Relaxed structures: R-3c AlF3(11-20) on Pbcn MgNb2O6(010)

2 cells of AlF3(11-20) on 1 of MgNb2O6(010), with [1-10-1] along [001]; the film is strained by +4.4% and −1.6% in the plane and +0.9% along its normal. The learned potential PET-MAD placed the film on the substrate, for up to three pairs of terminations. DFT then relaxed up to 6 Å on each side of the interface, with the rest of the substrate held and the rest of the film rigid, and the same atoms of each slab alone.

The interface (32 Al, 96 F, 14 Mg, 28 Nb and 84 O atoms), relaxed in r2SCAN+rVV10:
254
Lattice="5.0143 0 0 0 14.1566 0 0 0 53.76" pbc="T T F"
O 0.018 1.332 7.255
O 2.479 12.821 7.257
O 2.7 3.507 7.395
O 4.681 5.862 7.421
O 2.834 8.294 7.416
O 4.818 10.651 7.397
Mg 1.251 7.076 7.926
Nb 1.281 2.305 8.063
Nb 1.22 11.848 8.071
Nb 3.724 4.78 8.484
Nb 3.792 9.37 8.481
Mg 3.756 14.154 8.497
O 2.195 1.081 9.031
O 0.283 3.611 9.012
O 2.144 5.727 9.007
O 0.36 8.429 9.005
O 2.223 10.541 9.014
O 0.307 13.076 9.036
O 4.62 1.171 10.223
O 4.645 5.752 10.183
O 2.875 8.401 10.18
O 2.895 12.981 10.219
O 2.84 3.604 10.282
O 4.681 10.553 10.283
Mg 1.252 0 10.559
Nb 1.215 4.846 10.691
Nb 1.291 9.312 10.69
Nb 3.757 2.258 11.376
Nb 3.764 11.9 11.374
Mg 3.76 7.078 11.494
O 0.381 3.473 11.769
O 2.065 5.968 11.813
O 0.443 8.188 11.812
O 2.128 10.684 11.768
O 2.158 1.335 11.858
O 0.349 12.822 11.859
O 4.654 1.344 13.044
O 2.867 12.812 13.044
O 2.911 3.456 13.147
O 4.572 5.958 13.089
O 2.949 8.199 13.089
O 4.611 10.701 13.147
Mg 1.254 7.078 13.382
Nb 1.264 2.256 13.493
Nb 1.244 11.901 13.493
Nb 3.771 4.822 14.239
Nb 3.751 9.334 14.239
Mg 3.761 0 14.349
O 2.065 1.121 14.642
O 0.403 3.622 14.585
O 2.104 10.534 14.585
O 0.442 13.036 14.642
O 2.147 5.734 14.687
O 0.36 8.423 14.687
O 4.572 1.121 15.932
O 4.654 5.734 15.886
O 2.867 8.423 15.886
O 2.949 13.036 15.932
O 2.911 3.622 15.989
O 4.611 10.534 15.989
Mg 1.254 0 16.225
Nb 1.264 4.822 16.335
Nb 1.244 9.334 16.335
Nb 3.771 2.256 17.081
Nb 3.751 11.901 17.081
Mg 3.761 7.078 17.191
O 0.403 3.456 17.427
O 2.104 10.701 17.427
O 2.147 1.344 17.529
O 2.065 5.958 17.485
O 0.442 8.199 17.485
O 0.36 12.812 17.529
O 4.654 1.344 18.729
O 2.867 12.812 18.729
O 2.911 3.456 18.831
O 4.572 5.958 18.774
O 2.949 8.199 18.774
O 4.611 10.701 18.831
Mg 1.254 7.078 19.067
Nb 1.264 2.256 19.177
Nb 1.244 11.901 19.177
Nb 3.771 4.822 19.923
Nb 3.751 9.334 19.923
Mg 3.761 0 20.034
O 2.065 1.121 20.327
O 0.403 3.622 20.269
O 2.104 10.534 20.269
O 0.442 13.036 20.327
O 2.147 5.734 20.372
O 0.36 8.423 20.372
O 4.588 1.126 21.59
O 4.658 5.738 21.574
O 2.857 8.409 21.574
O 2.929 13.033 21.631
O 2.941 3.661 21.664
O 4.611 10.531 21.686
Mg 1.242 0.003 21.93
Nb 1.276 4.833 22.008
Nb 1.236 9.289 22.046
Nb 3.808 2.266 22.745
Nb 3.71 11.865 22.759
Mg 3.725 7.02 22.93
O 2.193 1.406 23.088
O 0.467 3.471 23.128
O 0.361 8.166 23.142
O 2.039 5.944 23.203
O 2.067 10.685 23.156
O 0.273 12.836 23.328
O 4.718 1.364 24.376
O 2.76 8.194 24.432
O 2.82 12.725 24.435
O 2.986 3.581 24.543
O 4.599 5.799 24.527
O 4.545 10.711 24.502
Nb 1.316 2.346 24.822
Mg 1.218 6.987 24.799
Nb 1.196 11.881 24.953
Nb 3.716 9.311 25.496
Mg 3.86 14.086 25.518
O 2.3 1.147 25.602
Nb 3.864 4.747 25.795
O 0.028 8.242 25.872
O 1.681 10.452 26.095
O 0.573 13.079 26.238
O 0.521 3.401 26.291
O 2.446 5.867 26.353
F 3.034 13.258 27.04
F 3.018 3.275 27.173
F 0.009 5.917 27.156
F 3.574 10.048 27.361
F 1.853 8.166 27.539
F 1.376 1.133 27.777
Al 1.537 13.478 27.934
Al 1.496 2.93 28.042
Al 1.605 6.328 27.978
Al 1.781 9.954 27.989
F 1.556 11.687 28.347
F 1.548 4.632 28.581
F 5 2.675 28.944
F 3.095 6.633 28.959
F 0.27 9.623 28.963
F 0.089 13.633 28.974
F 0.577 6.767 29.4
F 2.591 13.8 29.359
F 2.532 2.572 29.504
F 2.675 9.624 29.495
F 4.056 11.667 29.998
F 4.09 4.631 30.071
Al 4.051 2.855 30.444
Al 4.129 6.398 30.419
Al 4.163 9.924 30.432
Al 4.018 13.45 30.391
F 4.143 1.069 30.767
F 4.152 8.162 30.809
F 0.531 3.132 31.439
F 2.664 6.128 31.441
F 0.585 10.257 31.432
F 2.791 13.083 31.608
F 0.284 13.2 31.656
F 0.165 6.089 31.839
F 3.068 3.151 31.897
F 3.091 10.19 31.88
F 1.624 1.078 32.453
F 1.585 8.164 32.462
Al 1.597 2.852 32.872
Al 1.603 6.39 32.87
Al 1.597 9.93 32.872
Al 1.603 13.468 32.87
F 1.607 4.625 33.305
F 1.607 11.703 33.305
F 0.126 2.526 33.859
F 3.065 6.708 33.86
F 0.126 9.604 33.859
F 3.065 13.786 33.86
F 2.643 2.542 34.299
F 0.554 6.696 34.291
F 2.643 9.62 34.299
F 0.554 13.775 34.291
F 4.117 4.62 34.87
F 4.117 11.699 34.87
Al 4.11 2.851 35.288
Al 4.104 6.391 35.291
Al 4.11 9.929 35.288
Al 4.104 13.47 35.291
F 4.114 1.086 35.724
F 4.114 8.164 35.724
F 0.558 3.168 36.279
F 2.634 6.065 36.278
F 0.558 10.247 36.279
F 2.634 13.143 36.278
F 3.062 3.157 36.709
F 0.136 6.081 36.717
F 3.062 10.235 36.709
F 0.136 13.16 36.717
F 1.61 1.081 37.288
F 1.61 8.16 37.288
Al 1.597 2.852 37.709
Al 1.603 6.39 37.707
Al 1.597 9.93 37.709
Al 1.603 13.468 37.707
F 1.607 4.625 38.142
F 1.607 11.703 38.142
F 0.126 2.526 38.697
F 3.065 6.708 38.697
F 0.126 9.604 38.697
F 3.065 13.786 38.697
F 2.643 2.542 39.136
F 0.554 6.696 39.128
F 2.643 9.62 39.136
F 0.554 13.775 39.128
F 4.117 4.62 39.707
F 4.117 11.699 39.707
Al 4.11 2.851 40.125
Al 4.104 6.391 40.128
Al 4.11 9.929 40.125
Al 4.104 13.47 40.128
F 4.114 1.086 40.561
F 4.114 8.164 40.561
F 0.572 3.135 41.125
F 2.621 6.111 41.114
F 0.572 10.213 41.125
F 2.621 13.19 41.114
F 3.092 3.134 41.58
F 0.108 6.113 41.583
F 3.092 10.212 41.58
F 0.108 13.192 41.583
F 1.599 1.087 42.191
F 1.599 8.165 42.191
Al 1.622 2.863 42.564
Al 1.583 6.388 42.562
Al 1.622 9.941 42.564
Al 1.583 13.466 42.562
F 1.609 4.626 42.924
F 1.609 11.704 42.924
F 3.036 6.68 43.542
F 3.036 13.759 43.542
F 0.192 2.578 43.583
F 0.192 9.656 43.583
F 2.605 2.629 44.071
F 0.613 6.619 44.075
F 2.605 9.707 44.071
F 0.613 13.697 44.075
F 4.144 4.627 44.416
F 4.144 11.705 44.416
Al 4.079 6.385 44.93
Al 4.079 13.463 44.93
Al 4.13 2.87 44.951
Al 4.13 9.948 44.951
F 4.137 1.085 45.247
F 4.137 8.164 45.247
F 3.418 6.042 46.394
F 3.418 13.12 46.394
F 4.541 3.236 46.493
F 4.541 10.315 46.493

The strained slab of R-3c AlF3(11-20) alone (32 Al and 96 F atoms), relaxed in r2SCAN+rVV10:
128
Lattice="5.0143 0 0 0 14.1566 0 0 0 33.6" pbc="T T F"
F 2.348 3.233 6.903
F 0.849 6.013 6.906
F 2.348 10.309 6.903
F 0.851 13.09 6.908
F 1.608 1.083 8.017
F 1.605 8.161 8.012
Al 1.647 2.866 8.338
Al 1.56 6.38 8.336
Al 1.645 9.942 8.337
Al 1.56 13.458 8.34
F 1.604 4.623 8.871
F 1.606 11.699 8.868
F 0.093 2.637 9.189
F 3.116 6.611 9.184
F 0.091 9.711 9.188
F 3.116 13.692 9.186
F 2.681 2.559 9.727
F 0.527 6.682 9.726
F 2.679 9.639 9.725
F 0.527 13.766 9.729
F 4.112 4.622 10.347
F 4.108 11.7 10.346
Al 4.13 2.86 10.703
Al 4.089 6.385 10.7
Al 4.13 9.938 10.703
Al 4.09 13.463 10.702
F 4.11 1.083 11.079
F 4.11 8.162 11.08
F 0.586 3.131 11.688
F 2.618 6.119 11.683
F 0.585 10.205 11.687
F 2.618 13.199 11.683
F 3.082 3.134 12.147
F 0.124 6.105 12.142
F 3.081 10.213 12.146
F 0.124 13.183 12.144
F 1.605 1.082 12.729
F 1.601 8.16 12.726
Al 1.599 2.852 13.136
Al 1.605 6.39 13.134
Al 1.599 9.93 13.136
Al 1.605 13.468 13.134
F 1.609 4.625 13.569
F 1.609 11.703 13.569
F 0.129 2.525 14.124
F 3.067 6.707 14.124
F 0.129 9.603 14.124
F 3.067 13.785 14.124
F 2.645 2.542 14.563
F 0.557 6.696 14.555
F 2.645 9.62 14.563
F 0.557 13.774 14.555
F 4.119 4.62 15.134
F 4.119 11.698 15.134
Al 4.112 2.85 15.552
Al 4.106 6.391 15.555
Al 4.112 9.929 15.552
Al 4.106 13.469 15.555
F 4.116 1.085 15.988
F 4.116 8.164 15.988
F 0.56 3.168 16.543
F 2.636 6.064 16.542
F 0.56 10.246 16.543
F 2.636 13.143 16.542
F 3.064 3.157 16.974
F 0.138 6.081 16.982
F 3.064 10.235 16.974
F 0.138 13.159 16.982
F 1.612 1.081 17.553
F 1.612 8.159 17.553
Al 1.599 2.852 17.974
Al 1.605 6.39 17.971
Al 1.599 9.93 17.974
Al 1.605 13.468 17.971
F 1.609 4.625 18.407
F 1.609 11.703 18.407
F 0.129 2.525 18.961
F 3.067 6.707 18.961
F 0.129 9.603 18.961
F 3.067 13.785 18.961
F 2.645 2.542 19.4
F 0.557 6.696 19.392
F 2.645 9.62 19.4
F 0.557 13.774 19.392
F 4.119 4.62 19.971
F 4.119 11.698 19.971
Al 4.112 2.85 20.39
Al 4.106 6.391 20.392
Al 4.112 9.929 20.39
Al 4.106 13.469 20.392
F 4.116 1.085 20.825
F 4.116 8.164 20.825
F 0.575 3.134 21.39
F 2.623 6.111 21.378
F 0.575 10.213 21.39
F 2.623 13.189 21.378
F 3.094 3.134 21.844
F 0.111 6.113 21.847
F 3.094 10.212 21.844
F 0.111 13.191 21.847
F 1.601 1.086 22.455
F 1.601 8.164 22.455
Al 1.624 2.863 22.828
Al 1.585 6.387 22.827
Al 1.624 9.941 22.828
Al 1.585 13.465 22.827
F 1.611 4.626 23.188
F 1.611 11.704 23.188
F 0.195 2.577 23.847
F 3.038 6.68 23.806
F 0.195 9.655 23.847
F 3.038 13.758 23.806
F 2.607 2.629 24.335
F 0.615 6.618 24.339
F 2.607 9.707 24.335
F 0.615 13.697 24.339
F 4.146 4.627 24.68
F 4.146 11.705 24.68
Al 4.133 2.87 25.215
Al 4.082 6.384 25.195
Al 4.133 9.948 25.215
Al 4.082 13.463 25.195
F 4.139 1.085 25.512
F 4.139 8.163 25.512
F 3.421 6.041 26.658
F 3.421 13.12 26.658
F 4.543 3.236 26.757
F 4.543 10.314 26.757
